Relaxed structures: Fm-3m TiN(100) on C2/m Ni3Sn4(001)

3 cells of TiN(100) on 1 of Ni3Sn4(001), with [001] along [010]; the film is strained by −4.4% and −4.5% in the plane and +1.7% along its normal. The learned potential PET-MAD placed the film on the substrate, for up to three pairs of terminations. DFT then relaxed up to 6 Å on each side of the interface, with the rest of the substrate held and the rest of the film rigid, and the same atoms of each slab alone.

The interface (18 N, 9 Ni, 12 Sn and 18 Ti atoms), relaxed in r2SCAN+rVV10:
57
Lattice="4.0406 0 0 -2.0203 6.0676 0 0 0 40.32" pbc="T T F"
Sn 2.02 2.15 7.069
Ni 0 0.564 7.156
Sn -0.002 5.04 7.528
Ni -0.001 2.737 8.578
Sn 0 0.365 9.603
Sn 2.019 3.193 10.127
Ni 0 4.867 10.293
Ni 2.02 5.277 11.926
Sn 2.02 0.915 12.042
Sn 0 3.708 12.674
Ni 0 1.363 13.615
Sn 2.02 5.085 14.556
Sn 2.02 1.81 15.188
Ni 0 3.517 15.303
Ni 2.02 3.925 16.981
Sn 0 5.631 16.993
Sn 0.001 2.404 17.708
Ni -0.001 0.052 18.626
Sn 2.022 3.824 19.62
Sn 2.019 0.616 19.965
Ni 0.004 2.312 20.442
N 2.032 0.332 22.438
N 0.009 2.36 22.435
Ti 2.03 2.387 22.353
Ti 0.01 4.367 22.427
Ti 0.012 0.337 22.466
N 2.031 4.399 22.486
N 2.03 2.358 24.545
N 0.01 4.385 24.545
N 0.01 0.341 24.552
Ti 2.03 0.338 24.591
Ti 0.009 2.368 24.635
Ti 2.03 4.375 24.613
Ti 0.01 0.342 26.707
Ti 2.03 2.362 26.725
Ti 0.01 4.378 26.71
N 2.03 0.34 26.768
N 0.01 2.359 26.772
N 2.03 4.383 26.776
N 0.011 0.338 28.901
Ti 2.03 0.339 28.93
Ti 0.01 2.361 28.93
N 2.031 2.361 28.901
N 0.011 4.383 28.901
Ti 2.031 4.384 28.93
Ti 0.007 0.336 31.042
Ti 2.028 2.359 31.042
Ti 0.007 4.381 31.042
N 2.029 0.336 31.061
N 0.009 2.359 31.061
N 2.029 4.381 31.061
Ti 2.03 0.337 33.085
Ti 0.009 2.36 33.085
Ti 2.03 4.382 33.085
N 0.01 0.339 33.321
N 2.03 2.361 33.321
N 0.01 4.384 33.321

The slab of C2/m Ni3Sn4(001) alone (9 Ni and 12 Sn atoms), relaxed in r2SCAN+rVV10:
21
Lattice="4.0406 0 0 -2.0203 6.0676 0 0 0 26.88" pbc="T T F"
Sn 2.02 2.15 6.889
Ni 0 0.564 6.977
Sn -0.002 5.04 7.349
Ni -0.001 2.737 8.398
Sn 0 0.365 9.424
Sn 2.019 3.193 9.947
Ni 0 4.867 10.114
Ni 2.02 5.277 11.747
Sn 2.02 0.915 11.862
Sn 0 3.708 12.494
Ni 0 1.363 13.435
Sn 2.02 5.085 14.377
Sn 2.02 1.81 15.008
Ni 0 3.517 15.124
Ni 2.019 3.931 16.779
Sn 0 5.603 16.929
Sn 0 2.356 17.454
Ni 2.02 6.059 18.462
Sn 2.023 3.742 19.511
Ni -0.004 2.135 19.892
Sn 2.018 0.543 19.98

The strained slab of Fm-3m TiN(100) alone (18 N and 18 Ti atoms), relaxed in r2SCAN+rVV10:
36
Lattice="4.0406 0 0 -2.0203 6.0676 0 0 0 24" pbc="T T F"
N 2.027 0.341 6.528
N 0.007 2.363 6.528
N 2.027 4.386 6.528
Ti 0.007 0.341 6.722
Ti 2.027 2.363 6.723
Ti 0.007 4.386 6.722
N 0.007 0.341 8.741
N 2.027 2.364 8.741
N 0.007 4.386 8.741
Ti 2.027 0.341 8.791
Ti 0.007 2.363 8.792
Ti 2.027 4.386 8.791
Ti 0.007 0.341 10.876
N 2.027 0.341 10.94
N 0.007 2.364 10.94
Ti 2.027 2.363 10.876
Ti 0.007 4.386 10.876
N 2.027 4.386 10.94
N 0.007 0.341 13.061
Ti 2.027 0.341 13.09
Ti 0.006 2.364 13.09
N 2.028 2.363 13.061
N 0.007 4.386 13.061
Ti 2.027 4.386 13.09
Ti 0.004 0.339 15.202
N 2.025 0.339 15.221
N 0.005 2.361 15.221
Ti 2.024 2.361 15.202
Ti 0.004 4.384 15.202
N 2.025 4.384 15.221
Ti 2.026 0.339 17.244
Ti 0.006 2.362 17.244
Ti 2.026 4.384 17.244
N 0.006 0.341 17.48
N 2.026 2.364 17.48
N 0.006 4.386 17.48
